Relaxed structures: Re3Zr on amorphous SiO2

The learned potential PET-MAD made the oxide and the electrode by melting and quenching. DFT then relaxed the atoms toward forces of 0.1 eV/Å.

A periodic stack of oxide and electrode (O68Re54Si34Zr18), relaxed in r2SCAN:
174
Lattice="10.5 0 0 0 10.5 0 0 0 25.0833" pbc="T T T"
Si 6.552 4.034 0.249
Si 3.732 5.122 0.17
O 9.127 2.073 0.444
O 5.272 4.94 0.533
O 2.963 3.737 0.553
O 9.103 6.257 0.649
O 5.442 8.771 0.627
Si 0.22 6.209 0.656
O 8.006 9.27 0.651
Si 4.139 9.739 0.892
O 0.623 4.69 1.049
O 3.166 6.304 1.074
O 1.061 2.076 1.421
Si 1.69 3.58 1.542
O 7.558 4.207 1.513
O 2.952 8.875 1.547
Si 10.017 1.661 1.73
O 0.854 7.264 1.714
Si 8.211 5.649 1.852
O 4.426 0.446 1.957
Si 2.445 7.41 1.971
O 9.827 0.061 2.087
Si 8.342 9.849 2.13
O 6.966 6.644 2.152
O 7.425 0.64 2.498
O 9.515 2.626 2.933
O 2.09 3.814 3.107
O 9.22 5.68 3.11
O 5.73 2.433 3.287
O 7.989 8.734 3.283
Si 4.569 1.223 3.362
O 2.832 7.077 3.488
Si 6.943 7.478 3.529
Si 6.918 1.402 3.822
O 5.442 7.93 3.903
O 3.131 1.584 3.993
O 5.664 0.4 4.403
Si 9.554 2.771 4.548
Si 2.208 2.903 4.457
Si 3.963 7.457 4.563
Si 8.985 5.795 4.723
O 7.402 6.421 4.739
O 8.176 1.74 4.857
O 0.655 2.477 4.891
O 9.083 4.204 5.124
O 3.531 8.872 5.208
O 4.333 6.087 5.385
O 9.867 6.84 5.499
O 3.136 3.552 5.623
Zr 5.51 9.483 6.238
Si 3.537 5.003 6.697
Zr 6.094 6.349 6.819
Zr 2.568 9.867 6.873
Zr 8.211 0.347 7.203
Zr 4.014 2.193 7.409
Zr 9.685 7.713 7.409
Re 1.63 6.069 7.7
Re 0.345 3.988 8.021
Re 4.495 8.231 8.355
Re 7.183 8.316 8.399
Re 5.554 0.187 8.605
Re 5.204 4.374 8.59
Re 0.207 10.364 8.606
Zr 8.251 4.908 8.737
Re 1.727 8.267 8.749
Re 9.351 2.107 8.885
Re 1.637 1.792 9.023
Re 6.829 2.418 9.16
Re 2.633 4.207 9.372
Re 3.147 10.302 9.635
Re 3.62 6.461 9.765
Re 8.173 10.337 9.834
Re 0.319 6.333 9.997
Re 6.195 6.279 9.977
Re 4.282 2.143 10.207
Re 0.123 3.78 10.474
Re 8.528 7.652 10.472
Re 0.083 9.094 10.773
Zr 5.495 8.793 10.947
Re 6.238 0.962 11.291
Re 8.542 5.082 11.437
Re 0.229 1.122 11.464
Re 8.524 2.372 11.518
Re 2.313 8.062 11.471
Re 2.35 2.744 11.618
Re 1.987 5.428 11.73
Zr 5.797 3.99 11.79
Re 3.323 0.03 12.092
Re 4.294 6.3 12.28
Zr 8.425 9.801 12.585
Zr 10.211 7.049 12.851
Zr 6.993 7.042 12.958
Re 4.499 1.947 13.331
Zr 0.232 3.903 13.333
Re 1.07 9.572 13.441
Re 5.614 10.028 13.529
Re 3.74 8.392 13.647
Re 7.042 1.944 13.676
Re 3.281 4.076 13.744
Re 8.068 4.223 13.78
Re 1.77 1.448 13.859
Re 9.633 1.564 14.056
Re 1.919 5.986 14.614
Re 5.022 6.063 14.696
Re 7.985 0.035 15.219
Re 9.038 8.251 15.216
Re 5.706 3.613 15.278
Re 6.331 8.338 15.432
Re 10.061 5.842 15.545
Re 1.106 8.166 15.54
Re 7.461 5.97 15.559
Re 3.379 9.942 15.623
Re 5.61 0.822 15.734
Re 3.38 2.122 15.771
Re 1.112 3.364 15.846
Zr 0.627 0.334 16.229
Zr 8.871 3.169 16.175
Re 3.526 7.5 16.252
Re 3.5 4.579 16.361
Zr 5.599 5.889 17.546
Zr 1.372 5.514 17.58
Zr 5.502 9.317 17.727
O 7.057 9.968 18.913
O 9.388 0.603 19.422
O 1.774 0.661 19.627
O 6.283 5.865 19.721
Si 6.589 7.569 19.664
O 1.42 4.812 19.903
Si 7.841 0.334 19.959
O 4.52 1.196 19.976
Si 0.251 0.879 20.234
O 7.107 1.78 20.178
Si 3.046 1.011 20.623
O 5.329 3.684 20.617
O 0.155 2.455 20.705
O 7.94 7.622 20.724
Si 5.642 2.103 20.761
O 5.731 8.394 20.928
Si 1.388 3.453 20.97
Si 6.216 4.956 21.066
O 2.683 2.519 21.151
Si 1.666 5.801 21.262
O 3.172 6.338 21.256
O 0.248 10.296 21.409
O 7.77 10.127 21.459
O 7.659 4.396 21.552
O 0.677 7.012 21.614
Si 7.147 8.643 21.753
O 3.223 10.458 21.845
O 1.38 4.497 22.223
O 5.56 5.921 22.201
O 5.494 1.797 22.362
Si 4.114 6.564 22.567
O 9.073 6.097 22.837
Si 8.464 4.631 22.943
Si 10.28 7.117 22.981
O 3.941 8.116 23.042
Si 0.195 9.927 22.954
O 9.72 8.638 23.144
O 7.924 1.754 23.2
Si 3.159 9.543 23.181
O 9.626 3.537 23.333
O 6.99 8.353 23.371
O 1.59 9.315 23.466
O 10.35 0.829 23.686
Si 6.401 1.581 23.67
O 3.55 5.585 23.727
Si 9.316 2.05 23.926
O 7.34 4.638 24.078
O 0.68 6.652 24.25
O 6.262 0.121 24.252
O 3.672 10.303 24.524
Si 6.71 9.175 24.749
O 6.064 2.555 24.923

A periodic stack of oxide and electrode (O68Re54Si34Zr18), relaxed in r2SCAN:
174
Lattice="10.5 0 0 0 10.5 0 0 0 26.8081" pbc="T T T"
O 0.65 4.927 0.051
Si 7.625 8.56 0.18
O 7.043 7.053 0.413
O 2.429 6.725 0.576
O 5.629 4.773 0.905
Si 5.324 3.199 1.104
Si 3.536 7.791 1.087
O 6.781 2.476 1.208
O 9.411 3.392 1.21
Si 0.344 4.137 1.436
Si 6.14 6.199 1.47
O 8.232 9.142 1.546
O 1.596 3.144 1.734
O 4.809 7.069 1.778
Si 8.218 2.599 1.982
O 2.907 8.826 2.144
O 8.813 1.124 2.223
O 4.258 2.921 2.301
O 2.531 0.882 2.626
Si 2.724 2.491 2.712
O 0.186 5.173 2.668
O 7.066 5.91 2.772
Si 8.453 10.155 2.784
O 7.866 3.394 3.348
Si 2.763 9.931 3.316
O 9.631 9.547 3.673
O 7.149 10.332 3.73
Si 7.555 4.87 3.931
O 2.501 3.003 4.213
Si 10.484 5.668 4.202
O 4.108 10.036 4.217
O 0.246 7.247 4.274
O 1.6 9.484 4.344
O 8.923 5.398 4.617
Si 0.167 8.804 4.657
O 4.742 6.976 4.785
O 6.291 4.71 4.949
O 1.073 4.964 5.162
Si 7.067 10.253 5.351
Si 2.271 3.928 5.519
Si 5.056 5.546 5.56
O 6.755 8.671 5.678
O 3.713 4.702 5.773
Si 4.256 10.476 5.779
O 5.771 0.575 5.909
O 8.376 0.335 6.044
Si 5.386 7.895 5.996
O 3.167 1.031 6.21
O 10.181 8.932 6.223
O 0.379 0.979 6.394
O 4.288 8.978 6.582
O 1.843 3.043 6.802
O 5.729 6.479 6.829
Si 9.716 10.459 6.993
Si 1.809 1.279 7.196
O 1.968 10.136 7.815
Zr 9.778 7.684 8.469
Re 7.146 6.322 8.61
Zr 2.765 8.468 8.689
Zr 6.988 1.731 8.844
Re 1.729 3.425 9.087
Re 3.791 5.33 9.061
Re 4.164 2.611 9.343
Re 9.872 2.231 9.45
Re 9.318 10.328 9.4
Re 9.165 5.173 9.495
Re 1.48 6.108 9.622
Re 7.142 8.61 9.619
Re 1.703 0.497 9.768
Re 6.032 4.418 9.874
Zr 4.677 10.332 10.315
Re 4.793 7.161 10.392
Re 0.849 8.919 10.805
Re 8.107 3.291 10.932
Re 7.407 0.557 11.21
Re 0.552 3.959 11.233
Re 2.669 2.084 11.325
Re 7.435 6.162 11.266
Re 8.875 8.683 11.43
Re 5.462 2.282 11.549
Re 10.25 6.537 11.469
Zr 3.487 4.705 11.628
Re 2.607 7.475 11.815
Zr 10.238 1.269 11.975
Re 6.21 8.772 12.028
Re 6.218 4.359 12.926
Zr 2.825 10.292 12.975
Re 5.118 6.633 13.072
Zr 9.237 4.508 13.298
Re 5.671 0.458 13.445
Re 7.582 2.241 13.464
Re 1.417 3.166 13.477
Re 1.401 5.892 13.479
Re 7.9 7.159 13.552
Zr 0.206 8.35 13.796
Zr 8.329 10.062 13.821
Re 3.836 2.464 13.866
Re 3.204 7.836 14.443
Re 5.809 8.571 14.633
Re 3.7 4.838 14.796
Re 9.647 2.083 15.006
Re 6.592 5.65 15.254
Re 1.551 1.384 15.418
Re 5.924 2.744 15.36
Re 9.515 6.227 15.517
Re 0.836 4.277 15.688
Zr 4.162 0.007 15.957
Re 6.94 0.416 15.968
Re 1.665 6.678 16.019
Re 8.001 8.373 16.035
Re 1.718 9.397 15.95
Re 8.481 4.089 16.179
Re 9.775 0.01 16.394
Re 4.639 7 16.563
Re 3.287 2.767 16.69
Re 10.262 8.093 17.162
Re 5.459 4.38 17.278
Re 8.119 2.028 17.476
Re 3.038 5.218 17.45
Re 5.941 8.915 17.565
Zr 0.23 2.848 17.833
Re 5.368 1.543 17.879
Zr 7.444 6.279 17.947
Zr 2.239 0.705 18.263
Zr 2.769 8.139 18.363
Zr 8.192 10.053 18.675
Zr 6.84 3.203 19.455
Si 0.116 7.967 19.535
O 8.049 5.185 19.717
Zr 4.927 10.236 19.67
O 10.393 4.014 20.299
O 2.808 10.203 20.327
O 10.284 6.598 20.444
O 1.177 1.725 20.488
Si 9.376 5.315 20.611
O 9.818 9.062 20.652
Si 0.37 2.881 21.342
Si 2.021 0.592 21.399
O 9.607 2.231 22.036
O 7.018 2.245 22.063
O 8.882 5.201 22.154
Si 10.008 9.478 22.208
O 3.056 1.522 22.262
O 0.922 10.322 22.323
O 8.663 10.382 22.471
Si 8.382 1.438 22.639
O 1.281 3.375 22.581
O 3.947 6.823 22.906
O 6.756 6.754 22.949
O 3.635 4.19 23.082
Si 2.706 2.857 23.155
Si 7.906 5.655 23.345
O 9.994 8.382 23.404
Si 6.781 2.799 23.646
Si 5.368 7.104 23.717
O 7.105 4.343 23.848
Si 3.617 5.565 23.947
O 8.011 1.848 24.183
O 5.352 2.381 24.168
O 5.429 8.594 24.315
O 8.829 6.271 24.509
O 2.807 2.321 24.685
O 4.99 5.91 24.81
Si 9.646 7.637 24.818
O 2.341 5.59 24.921
Si 4.266 1.877 25.256
O 4.39 0.289 25.356
O 0.508 7.276 25.604
Si 5.064 9.375 25.696
O 8.727 8.541 25.797
Si 1.489 6.138 26.206
O 3.987 8.549 26.542
O 6.426 9.558 26.536
O 4.551 2.635 26.619

A periodic stack of oxide and electrode (O68Re54Si34Zr18), relaxed in r2SCAN:
174
Lattice="10.5 0 0 0 10.5 0 0 0 27.8117" pbc="T T T"
O 4.612 0.885 0.228
O 5.124 8.288 0.162
O 7.71 7.941 0.627
Si 9.104 7.118 0.861
Si 6.296 8.431 1.236
O 2.418 10.371 1.238
O 9.277 5.66 1.625
Si 5.274 0.832 1.698
O 6.161 9.976 1.815
O 9.906 8.037 1.888
O 5.883 2.313 2.154
O 6.079 7.279 2.33
O 1.372 5.463 2.383
O 0.249 10.29 2.493
O 3.573 3.849 2.56
Si 1.816 0.168 2.717
O 4.028 1.088 2.811
Si 10.303 5.153 2.803
Si 4.535 2.653 3.079
O 10.169 3.555 3.053
Si 9.843 9.115 3.052
Si 2.761 5.143 3.171
O 3.816 6.375 3.235
O 1.487 1.669 3.301
O 8.382 9.712 3.491
Si 5.311 6.845 3.642
O 2.446 9.646 3.834
Si 0.154 2.325 4.004
O 9.933 5.844 4.244
O 9.306 1.482 4.377
O 6.121 5.672 4.449
O 10.468 8.477 4.389
O 4.809 2.913 4.638
O 5.414 8.148 4.598
O 2.314 4.883 4.69
Si 8.342 0.228 4.783
O 6.787 0.628 5.153
O 0.781 2.812 5.42
Si 2.745 9.59 5.433
O 3.92 0.25 5.59
Si 1.675 4.055 5.921
Si 9.801 5.913 5.857
Si 6.597 5.559 6.003
Si 10.354 8.927 5.954
O 9.064 9.93 6.022
Si 5.463 0.427 6.122
O 3.449 8.257 6.114
Si 4.62 3.199 6.214
O 8.214 5.514 6.166
Si 5.075 8.174 6.19
O 1.301 9.663 6.208
O 3.078 3.504 6.616
O 5.784 4.286 6.636
O 0.507 5.043 6.556
O 10.029 7.404 6.593
O 5.957 6.896 6.778
O 5.739 9.5 6.873
O 5.283 1.853 6.96
Zr 6.251 2.739 8.97
Zr 6.447 7.321 9.122
Zr 10.052 7.259 9.142
Re 9.938 10.068 9.496
Re 3.833 5.792 9.671
Re 1.978 1.194 9.826
Re 8.502 4.351 9.821
Re 8.456 1.599 9.993
Re 2.25 3.966 10.027
Re 3.714 8.303 10.025
Re 7.928 9.209 10.61
Re 4.29 2.655 10.736
Re 5.787 4.871 10.731
Re 1.736 6.817 10.735
Re 4.132 0.12 10.819
Re 0.163 2.539 10.839
Re 1.375 9.494 10.813
Re 10.446 5.043 11.202
Re 7.904 6.375 11.184
Re 6.573 0.633 11.43
Re 5.564 8.218 11.57
Re 9.818 7.983 11.725
Zr 7.826 3.31 12.152
Zr 3.186 4.916 12.368
Zr 9.502 0.563 12.513
Zr 2.276 1.177 12.592
Re 2.969 8.58 12.716
Re 6.145 5.724 13.096
Re 5.02 2.827 13.185
Re 1.06 6.84 13.226
Re 0.523 3.36 13.3
Re 4.981 10.341 13.401
Zr 7.666 8.599 13.466
Zr 9.152 5.457 13.9
Re 0.669 9.334 13.889
Re 7.055 1.133 14.144
Re 4.773 7.617 14.191
Re 2.849 2.948 14.731
Re 9.176 2.605 14.922
Re 6.936 3.764 14.918
Re 1.929 5.395 14.98
Re 4.542 4.945 15.058
Re 0.866 1.142 15.187
Re 3.127 10.277 15.159
Re 6.909 6.459 15.449
Re 9.029 0.024 15.481
Re 2.406 7.83 15.467
Zr 9.606 7.726 15.902
Zr 4.934 1.925 16.006
Zr 6.099 9.438 16.002
Re 0.674 3.626 16.193
Re 1.005 9.616 16.857
Re 4.683 7.069 16.985
Re 7.376 1.701 17.095
Zr 8.722 4.656 17.133
Re 2.379 1.682 17.334
Re 0.84 6.13 17.302
Re 6.05 4.53 17.384
Zr 3.348 4.64 17.553
Re 3.838 10.116 17.626
Re 7.229 7.379 17.693
Re 8.459 9.616 17.844
Zr 10.018 1.475 18.035
Re 2.546 7.803 17.996
Re 6.187 0.155 18.723
Re 0.875 3.701 18.658
Re 9.489 6.938 18.807
Zr 4.63 2.271 19.056
Re 7.326 3.165 19.102
Re 9.374 4.618 19.8
Zr 6.765 5.716 19.755
Si 9.66 9.166 19.949
Zr 1.255 6.328 20.163
O 6.302 10.113 20.664
O 0.244 10.241 20.698
O 6.43 7.503 21.294
O 8.658 8.963 21.273
O 1.346 7.88 21.57
Si 7.097 9.063 21.557
O 5.06 5.365 21.889
O 2.537 5.781 21.986
O 1.043 1.758 22.123
Si 0.491 0.217 22.205
O 3.206 3.277 22.391
Si 5.36 6.925 22.364
O 4.028 7.842 22.353
Si 2.469 7.398 22.548
Si 3.684 4.798 22.599
Si 1.809 2.761 23.11
O 6.916 9.192 23.198
O 9.728 0.068 23.292
O 1.475 9.899 23.312
O 0.927 4.064 23.585
O 6.005 6.857 23.832
O 2.204 7.25 24.134
O 3.814 5.171 24.176
Si 0.227 9.876 24.411
O 2.201 2.022 24.499
Si 6.693 8.192 24.454
O 9.888 5.697 25.02
O 10.399 8.424 25.03
Si 0.553 4.554 25.107
Si 2.938 6.187 25.114
O 7.995 7.646 25.237
O 5.635 8.868 25.482
O 0.405 0.432 25.64
Si 9.505 7.192 25.592
Si 1.258 1.803 25.804
O 1.819 5.284 25.841
O 0.324 3.154 25.944
O 3.827 7.018 26.157
Si 4.465 8.46 26.521
O 3.313 9.609 26.637
O 2.244 1.563 27.061
O 9.721 7.032 27.193
Si 3.113 0.35 27.674
